Relaxed structures from a DFT study of the reaction Hf-O-H* + TiCl4 → Hf-O-TiCl3* + HCl (next cycle's ligand exchange; following O-H* + HfCl4 → O-HfCl3* + HCl and then O-HfCl3* + H2O → O-HfCl2(OH)* + HCl and then O-HfCl2(OH)* + H2O → O-HfCl(OH)2* + HCl and then O-HfCl(OH)2* + H2O → O-Hf(OH)3* + HCl; the grafted Hf is bonded to one O and one OH of the surface) on α-cristobalite SiO2(101) with 4.9 single silanols per nm²

They can include metastable forms and reference structures, such as a clean host or a free molecule. Learned potentials proposed many of the starting structures, and made any amorphous part.

A slab (Cl3H17HfO67Si32Ti), relaxed in r2SCAN+rVV10 with the first 40 atoms held:
121
Lattice="12.8567 0 0 -2.0524 12.6918 0 0 0 27.5" pbc="T T F"
H 7.08 2.814 6
H 3.353 5.987 6
H -0.375 9.16 6
H 8.755 12.333 6
H 1.73 0.184 6.474
H 10.859 3.357 6.474
H 7.132 6.53 6.474
H 3.405 9.703 6.474
O 5.86 1.102 7.332
O 2.133 4.275 7.332
O 11.262 7.448 7.332
O 7.535 10.621 7.332
Si 6.589 2.542 7.355
Si 2.862 5.715 7.355
Si -0.866 8.888 7.355
Si 8.264 12.061 7.355
Si 2.254 0.294 7.843
O 9.266 0.518 7.774
Si 11.383 3.467 7.843
O 5.539 3.691 7.774
Si 7.656 6.64 7.843
O 1.812 6.864 7.774
Si 3.929 9.813 7.843
O 10.942 10.037 7.774
O 0 2.816 7.898
O 9.129 5.989 7.898
O 5.402 9.162 7.898
O 1.675 12.335 7.898
Si 5.232 0.017 8.345
O 2.383 1.84 8.29
Si 1.505 3.19 8.345
O 11.512 5.013 8.29
Si 10.634 6.363 8.345
O 7.785 8.186 8.29
Si 6.907 9.536 8.345
O 4.058 11.358 8.29
O 7.806 2.577 8.414
O 4.078 5.75 8.414
O 0.351 8.923 8.414
O 9.48 12.096 8.414
Si 9.109 1.721 8.848
Si 1.649 8.062 8.849
O 10.408 2.677 8.864
Si 5.376 4.891 8.853
O 6.679 5.846 8.863
O 2.95 9.022 8.865
Si 10.781 11.238 8.851
O -0.774 12.194 8.863
O 5.246 0.648 9.837
O 1.532 3.849 9.813
O 10.627 7.009 9.825
O 6.933 10.171 9.829
O 8.944 1.134 10.347
O 5.177 4.3 10.342
O 1.45 7.462 10.334
O 10.594 10.659 10.346
O 0.1 2.183 11.231
Si 4.563 0.419 11.278
Si 0.87 3.608 11.259
O 9.201 5.382 11.301
Si 9.99 6.796 11.294
O 5.489 8.505 11.255
Si 6.29 9.905 11.279
O 1.729 11.696 11.258
O -0.156 4.805 11.597
O 5.267 11.126 11.617
O 3.584 1.635 11.655
O 8.989 8.012 11.651
Si 9.458 1.383 11.863
Si 5.685 4.513 11.867
Si 1.952 7.664 11.859
Si 11.092 10.878 11.872
O 10.914 0.757 12.138
O 7.15 3.869 12.07
O 3.423 7.042 12.075
O -0.308 10.221 12.104
O 9.552 2.944 12.223
O 5.821 6.08 12.22
O 2.086 9.239 12.203
O -1.606 12.447 12.217
O 5.743 0.391 12.41
Si 12.47 1.129 12.369
O 2.037 3.638 12.373
Si 8.674 4.296 12.386
O 11.181 6.81 12.384
Si 4.962 7.436 12.368
O 7.432 9.96 12.416
Si 1.235 10.601 12.354
Si 5.073 12.316 12.671
O 8.387 0.597 12.812
Si 3.347 2.786 12.787
O 4.644 3.751 12.843
Si -0.376 5.926 12.752
O 0.912 6.906 12.834
Si 8.781 9.135 12.81
O 10.034 10.152 12.845
O -0.148 1.79 13.836
O 5.254 8.057 13.828
O 1.549 11.217 13.819
O 8.775 4.881 13.889
H 0.762 1.774 14.166
O 2.962 2.143 14.215
H 9.644 5.113 14.235
O -0.721 5.215 14.169
O 4.783 11.621 14.181
H -0.348 4.346 14.348
O 8.631 8.509 14.287
H 4.562 8.444 14.396
H 7.809 8.057 14.504
H 5.474 11.037 14.528
H 3.617 1.618 14.724
Hf 2.829 11.41 15.25
O 3.567 9.448 15.446
O 4.736 0.647 15.61
H 5.206 1.221 16.219
O 1.963 10.664 16.914
Ti 3.702 9.32 17.183
Cl 5.6 8.203 17.444
Cl 4.689 11.444 17.445
H 1.605 11.158 17.656
Cl 2.326 8.011 18.341
